Relaxed point defects in GeO2 (P3121)

Each is one defect in a periodic cell, named by the atoms that it adds and removes. Nearby atoms may have rearranged, and its site needn't be the most stable one. Unless it was free, the lattice is the bulk crystal's, which may come from another functional.

Ga in place of one Ge atom (GaGe23O48, charge +1), loosely relaxed in r2SCAN:
72
Lattice="-4.988 -8.6395 0 -9.976 0 0 0 0 -11.3509" pbc="T T T"
Ge -8.518 -6.216 -11.347
Ge -10.998 -1.882 -11.339
Ge -13.297 -6.307 -11.159
O -6.629 -0.55 -11.04
O -9.142 -4.651 -10.817
O -1.594 -0.315 -10.786
O -4.056 -4.805 -10.694
Ga -8.147 -0.8 -10.153
O -6.175 -3.091 -10.064
O -8.814 -7.355 -10.028
O -11.313 -3.018 -10.049
O -13.38 -7.518 -9.656
Ge -10.226 -4.278 -9.474
Ge -2.791 -0.032 -9.491
Ge -5.21 -4.403 -9.406
O -11.454 -5.495 -9.109
O -6.252 -5.747 -8.977
O -3.806 -1.404 -9.049
O -9.083 -1.656 -8.938
O -12.318 -7.919 -8.679
O -6.915 -8.301 -8.002
O -4.27 -3.975 -7.978
O -9.34 -4.138 -7.947
Ge -11.402 -6.58 -7.742
Ge -3.641 -2.378 -7.575
Ge -6.279 -6.74 -7.511
Ge -8.71 -2.544 -7.467
O -9.796 -7.04 -7.151
O -6.991 -2.661 -7.086
O -1.974 -2.562 -7.042
O -4.653 -7.011 -6.917
O -12.129 -6.001 -6.262
O -7.249 -5.972 -6.268
O -4.507 -1.65 -6.218
O -9.453 -1.782 -6.064
Ge -8.916 -6.268 -5.786
Ge -6.158 -1.953 -5.691
Ge -3.777 -6.223 -5.615
Ge -1.184 -1.854 -5.628
O -6.862 -0.377 -5.304
O -9.448 -4.676 -5.241
O -4.37 -4.631 -5.187
O -1.702 -0.229 -5.181
O -8.896 -7.274 -4.321
O -13.729 -7.214 -4.151
O -11.37 -2.895 -4.206
O -6.297 -2.918 -4.209
Ge -12.677 -8.581 -3.805
Ge -7.699 -8.454 -3.783
Ge -10.286 -4.212 -3.755
Ge -5.218 -4.222 -3.692
O -3.694 -1.208 -3.317
O -11.299 -5.545 -3.213
O -8.738 -1.208 -3.164
O -6.095 -5.625 -3.11
O -11.53 -8.265 -2.497
O -6.671 -8.173 -2.361
O -9.187 -3.862 -2.405
O -4.052 -3.874 -2.412
Ge -3.358 -2.313 -2.001
Ge -10.939 -6.708 -1.943
Ge -8.433 -2.366 -1.885
Ge -5.932 -6.704 -1.719
O -9.248 -6.843 -1.485
O -6.773 -2.763 -1.468
O -1.669 -2.479 -1.508
O -4.338 -7.136 -1.016
O -4.165 -1.76 -0.516
O -11.694 -6.12 -0.44
O -6.815 -5.984 -0.373
O -9.221 -1.663 -0.351
Ge -5.842 -2.056 -0.115

Ga in place of one Ge atom (GaGe23O48, charge +3, atomic moments summing to 1.7 μB), loosely relaxed in r2SCAN:
72
Lattice="-4.988 -8.6395 0 -9.976 0 0 0 0 -11.3509" pbc="T T T"
Ge -1.175 -2.008 -11.28
O -9.355 -4.676 -10.887
O -4.195 -4.321 -10.945
O -1.84 -0.442 -10.827
O -6.688 -0.363 -10.599
O -8.815 -7.263 -9.937
O -6.208 -2.769 -9.879
O -11.327 -3.024 -9.841
Ge -5.208 -4.245 -9.51
Ge -7.804 -8.6 -9.44
Ge -10.31 -4.408 -9.43
O -9.31 -0.076 -9.39
O -6.119 -5.696 -9.159
O -11.293 -5.791 -8.971
O -3.951 -1.228 -8.882
O -8.849 -1.109 -8.94
Ga -6.524 -1.085 -8.919
O -9.078 -4.027 -8.189
O -6.765 -8.211 -8.059
O -4.271 -3.918 -8.06
Ge -6.023 -6.661 -7.668
O -11.557 -8.511 -7.646
Ge -11.056 -6.837 -7.562
Ge -3.599 -2.375 -7.556
O -9.333 -6.893 -7.146
O -4.381 -6.926 -7.119
O -1.923 -2.571 -7.103
O -6.999 -2.547 -6.998
Ge -8.649 -3.211 -6.736
O -6.862 -5.822 -6.331
O -11.85 -6.029 -6.207
O -9.459 -1.806 -6.092
O -4.415 -1.686 -6.15
Ge -8.469 -6.266 -5.784
Ge -13.514 -6.272 -5.71
Ge -1.197 -1.871 -5.658
Ge -6.057 -1.857 -5.584
O -9.06 -4.518 -5.391
O -4.122 -4.683 -5.163
O -1.746 -0.277 -5.201
O -6.64 -0.342 -4.963
O -13.777 -7.279 -4.281
O -8.698 -7.16 -4.294
O -11.341 -3.014 -4.312
O -6.26 -3.033 -4.27
Ge -5.248 -4.399 -3.86
Ge -10.206 -4.269 -3.88
Ge -7.762 -8.581 -3.808
Ge -12.791 -8.61 -3.69
O -11.062 -5.76 -3.578
O -6.337 -5.662 -3.354
O -3.784 -1.349 -3.414
O -8.863 -1.304 -3.247
O -9.183 -3.976 -2.493
O -6.818 -8.283 -2.348
O -4.199 -3.996 -2.327
O -11.866 -8.172 -2.249
Ge -11.078 -6.618 -2.014
Ge -6.243 -6.686 -1.905
Ge -8.676 -2.398 -1.874
Ge -3.589 -2.266 -1.933
O -9.489 -6.969 -1.384
O -4.541 -6.736 -1.413
O -1.987 -2.666 -1.37
O -6.976 -2.616 -1.421
Ge -3.712 -5.271 -0.966
O -11.976 -5.561 -0.897
O -4.481 -1.567 -0.613
O -7.029 -5.918 -0.54
O -9.478 -1.8 -0.429
Ge -6.16 -1.747 -0.148
Ge -8.677 -6.227 -0.004

Ga in place of one Ge atom (GaGe23O48, atomic moments summing to 0.8 μB), loosely relaxed in r2SCAN:
72
Lattice="-4.988 -8.6395 0 -9.976 0 0 0 0 -11.3509" pbc="T T T"
Ge -11.072 -1.952 -11.333
O -9.239 -4.691 -10.856
O -4.256 -4.62 -10.889
O -1.715 -0.375 -10.859
O -6.681 -0.31 -10.889
O -8.776 -7.316 -9.963
O -13.875 -7.239 -9.974
O -6.293 -2.937 -9.956
O -11.305 -3.027 -9.95
Ga -12.826 -8.634 -9.478
Ge -7.721 -8.633 -9.468
Ge -5.258 -4.278 -9.472
Ge -10.251 -4.347 -9.448
O -11.291 -5.682 -8.961
O -6.314 -5.595 -8.969
O -3.776 -1.322 -8.976
O -8.886 -1.38 -8.945
O -11.667 -8.321 -8.06
O -6.717 -8.248 -8.068
O -4.244 -3.937 -8.065
O -9.242 -4.004 -8.038
Ge -11.067 -6.735 -7.557
Ge -6.088 -6.676 -7.591
Ge -8.618 -2.422 -7.563
Ge -3.602 -2.376 -7.57
O -9.381 -6.926 -7.093
O -4.41 -6.92 -7.107
O -6.935 -2.649 -7.083
O -1.933 -2.621 -7.07
O -11.896 -6.054 -6.152
O -6.896 -6.016 -6.162
O -4.441 -1.677 -6.18
O -9.405 -1.74 -6.128
Ge -8.573 -6.242 -5.678
Ge -3.607 -6.25 -5.683
Ge -11.087 -1.94 -5.661
Ge -6.115 -1.93 -5.697
O -9.22 -4.684 -5.179
O -4.225 -4.676 -5.195
O -6.756 -0.363 -5.201
O -1.732 -0.363 -5.188
O -13.796 -7.316 -4.289
O -8.782 -7.308 -4.284
O -11.286 -3.001 -4.262
O -6.28 -2.972 -4.279
Ge -7.739 -8.637 -3.792
Ge -10.233 -4.326 -3.776
Ge -5.24 -4.306 -3.795
Ge -7.761 -0.001 -3.789
O -11.282 -5.653 -3.293
O -6.3 -5.625 -3.31
O -8.797 -1.329 -3.282
O -3.775 -1.344 -3.309
O -11.738 -8.272 -2.385
O -6.739 -8.26 -2.386
O -9.217 -3.962 -2.375
O -4.224 -3.954 -2.392
Ge -11.11 -6.704 -1.882
Ge -6.108 -6.688 -1.912
Ge -8.588 -2.393 -1.885
Ge -3.578 -2.393 -1.901
O -9.433 -6.943 -1.405
O -4.427 -6.895 -1.441
O -6.905 -2.603 -1.414
O -1.903 -2.619 -1.409
O -11.93 -5.99 -0.492
O -6.929 -6.007 -0.503
O -9.392 -1.718 -0.463
O -4.393 -1.693 -0.499
Ge -8.6 -6.25 -0.01
Ge -3.639 -6.205 -0.012
Ge -6.074 -1.898 -0.019

Ga in place of one Ge atom (GaGe23O48, charge +2, atomic moments summing to 0.8 μB), loosely relaxed in r2SCAN:
72
Lattice="-4.988 -8.6395 0 -9.976 0 0 0 0 -11.3509" pbc="T T T"
Ge -11.084 -1.984 -11.245
O -9.333 -4.67 -10.861
O -4.206 -4.305 -10.939
O -1.73 -0.391 -10.837
O -6.788 -0.304 -10.847
O -8.808 -7.284 -9.982
O -11.345 -3.058 -9.858
O -6.189 -2.66 -9.948
Ge -7.728 -8.562 -9.462
Ge -5.235 -4.138 -9.515
Ge -10.359 -4.462 -9.439
Ga -6.906 -0.926 -9.151
O -6.207 -5.539 -9.107
O -11.324 -5.879 -9.042
O -3.816 -1.232 -8.961
O -9.614 -0.878 -8.896
O -8.582 -1.713 -8.603
O -6.754 -8.111 -8.069
O -4.253 -3.858 -8.087
O -9.307 -4.268 -8.006
O -11.555 -8.531 -7.762
Ge -11.04 -6.874 -7.596
Ge -6.053 -6.558 -7.649
Ge -3.591 -2.309 -7.581
O -4.388 -6.839 -7.166
O -9.339 -6.974 -7.106
O -1.932 -2.545 -7.062
Ge -8.715 -2.955 -7.031
O -6.961 -2.778 -6.907
O -6.881 -5.827 -6.259
O -11.835 -6.06 -6.234
O -4.445 -1.637 -6.19
O -9.472 -1.767 -6.004
Ge -8.543 -6.158 -5.785
Ge -13.501 -6.265 -5.736
Ge -6.072 -1.912 -5.609
Ge -1.218 -1.845 -5.612
O -9.138 -4.484 -5.369
O -4.107 -4.678 -5.177
O -1.738 -0.225 -5.207
O -6.754 -0.396 -5.08
O -13.776 -7.275 -4.305
O -8.726 -7.103 -4.293
O -11.368 -2.968 -4.252
O -6.114 -2.935 -4.161
Ge -10.21 -4.248 -3.905
Ge -7.768 -8.503 -3.831
Ge -5.183 -4.37 -3.838
Ge -12.794 -8.623 -3.733
O -11.151 -5.688 -3.543
O -3.72 -1.319 -3.433
O -6.294 -5.608 -3.314
O -8.883 -1.263 -3.188
O -9.216 -3.966 -2.48
O -6.819 -8.235 -2.36
O -11.789 -8.188 -2.339
O -4.094 -3.99 -2.329
Ge -11.071 -6.611 -2.033
Ge -3.497 -2.25 -1.968
Ge -6.214 -6.659 -1.89
Ge -8.651 -2.413 -1.867
O -6.941 -2.658 -1.459
O -9.469 -6.931 -1.414
O -4.513 -6.725 -1.393
O -1.913 -2.637 -1.348
Ge -3.677 -5.266 -0.928
O -11.958 -5.628 -0.83
O -4.425 -1.533 -0.669
O -7.007 -5.907 -0.52
O -9.399 -1.843 -0.377
Ge -6.108 -1.728 -0.236
Ge -8.666 -6.211 -0.016

Ga in place of one Ge atom (GaGe53O108, charge -1), relaxed in r2SCAN:
162
Lattice="7.482 -4.3198 -11.3509 0 8.6395 -11.3509 7.482 4.3198 11.3509" pbc="T T T"
O 8.041 2.593 -17.504
Ge 6.369 2.384 -17.029
O 5.724 3.95 -16.544
O 6.156 1.33 -15.625
O 3.676 5.65 -15.634
O 8.666 5.653 -15.619
Ge 7.2 0 -15.135
Ge 4.719 4.32 -15.141
Ge 9.7 4.317 -15.128
O 6.172 7.299 -14.653
O 8.653 2.991 -14.634
O 11.157 7.31 -14.635
O 8.211 0.369 -13.736
O 5.733 4.679 -13.742
O 10.711 4.683 -13.724
Ge 8.845 1.93 -13.235
Ge 6.351 6.25 -13.239
Ge 11.351 6.248 -13.236
O 3.061 6.019 -12.76
O 8.031 6.013 -12.757
O 5.533 1.699 -12.749
O 8.024 2.635 -11.838
O 5.549 6.946 -11.842
O 10.524 6.94 -11.836
Ge 8.848 6.707 -11.355
Ge 3.85 6.79 -11.357
Ge 8.831 -1.93 -11.313
Ge 6.352 2.394 -11.342
Ge 11.343 2.366 -11.337
O 8.197 -0.321 -10.897
O 10.713 3.939 -10.857
O 5.722 3.964 -10.872
O 3.236 8.342 -10.928
O 8.227 8.277 -10.859
O 13.2 8.263 -10.869
O 8.665 5.649 -9.95
O 13.621 5.622 -9.96
O 3.676 5.684 -9.972
O 8.573 -2.917 -9.918
O 6.156 1.343 -9.939
O 11.15 1.311 -9.935
Ge 7.206 0.002 -9.477
Ge 9.703 4.317 -9.46
Ge 4.699 4.353 -9.482
Ga 2.168 8.639 -9.462
Ge 7.21 8.64 -9.459
Ge 12.208 8.64 -9.46
O 6.139 -1.301 -8.959
O 3.668 3.009 -8.984
O 8.658 2.99 -8.968
O 1.097 7.232 -9.005
O 6.178 7.305 -8.973
O 11.158 7.313 -8.967
O 8.205 0.366 -8.061
O 5.718 4.687 -8.073
O 10.71 4.687 -8.055
O 8.228 9.004 -8.06
O 13.203 9.016 -8.052
O 3.231 8.939 -7.993
Ge 6.373 -2.377 -7.578
Ge 8.843 1.926 -7.569
Ge 3.861 1.954 -7.582
Ge 1.351 6.248 -7.607
Ge 6.341 6.253 -7.567
Ge 11.346 6.254 -7.567
O 8.033 -2.616 -7.068
O 5.53 1.705 -7.08
O 10.517 1.696 -7.077
O 3.015 5.962 -7.069
O 8.017 6.013 -7.076
O 13.014 6.01 -7.074
O 5.542 -1.693 -6.171
O 10.544 -1.699 -6.158
O 3.037 2.627 -6.171
O 8.026 2.626 -6.166
O 13.015 2.621 -6.169
O 5.516 6.931 -6.163
O 10.515 6.942 -6.167
Ge 3.87 -1.928 -5.682
Ge 8.873 -1.932 -5.676
Ge 1.363 2.39 -5.684
Ge 6.352 2.389 -5.674
Ge 11.344 2.383 -5.676
Ge 3.83 6.701 -5.697
Ge 8.841 6.708 -5.678
O 3.23 -0.363 -5.196
O 8.233 -0.363 -5.184
O 0.728 3.951 -5.184
O 5.719 3.955 -5.182
O 10.711 3.952 -5.187
O 3.232 8.269 -5.169
O 8.212 8.276 -5.187
O 1.171 1.329 -4.286
O 6.172 1.326 -4.277
O 11.154 1.329 -4.271
O 3.668 5.655 -4.274
O 8.661 5.651 -4.274
O 6.172 9.981 -4.266
Ge 2.218 0.003 -3.792
Ge 7.211 -0.009 -3.79
Ge 12.2 -0.001 -3.779
Ge 4.699 4.32 -3.783
Ge 9.703 4.32 -3.784
Ge 7.212 8.649 -3.777
O 3.667 2.985 -3.292
O 8.66 2.99 -3.293
O 13.637 2.991 -3.295
O 6.172 7.314 -3.291
O 11.155 7.311 -3.297
O 8.667 11.626 -3.301
O 3.233 0.371 -2.4
O 8.213 0.365 -2.382
O 13.206 0.37 -2.376
O 5.72 4.685 -2.386
O 10.712 4.689 -2.382
O 8.235 9.003 -2.385
Ge 3.829 1.938 -1.87
Ge 8.841 1.932 -1.889
Ge 13.851 1.936 -1.891
Ge 6.352 6.251 -1.893
Ge 11.344 6.258 -1.892
Ge 8.873 10.573 -1.893
O 0.558 1.727 -1.417
O 5.516 1.708 -1.403
O 10.515 1.697 -1.401
O 3.037 6.012 -1.396
O 8.026 6.014 -1.401
O 5.54 10.332 -1.397
O 8.017 2.627 -0.491
O 13.014 2.629 -0.494
O 3.015 2.675 -0.497
O 5.53 6.934 -0.487
O 10.517 6.944 -0.49
O 8.031 11.257 -0.502
Ge 6.34 2.388 -0.001
Ge 11.345 2.386 -0.001
Ge 8.843 6.714 0.001
Ge 6.371 11.017 0.009
O 5.717 3.953 0.504
O 10.708 3.954 0.486
O 8.204 8.275 0.491
O 6.178 1.336 1.407
O 11.159 1.328 1.4
O 8.658 5.651 1.401
Ge 4.698 4.287 1.914
Ge 9.703 4.324 1.891
Ge 7.206 8.639 1.908
O 3.675 2.957 2.404
O 8.665 2.991 2.383
O 6.155 7.298 2.371
O 5.722 4.676 3.303
O 10.714 4.701 3.288
O 8.198 8.959 3.328
Ge 3.85 1.85 3.789
Ge 8.849 1.934 3.787
Ge 6.352 6.247 3.774
O 5.549 1.693 4.274
O 10.525 1.699 4.269
O 8.024 6.004 4.27
O 8.031 2.626 5.19
Ge 6.351 2.39 5.671
O 5.732 3.961 6.173
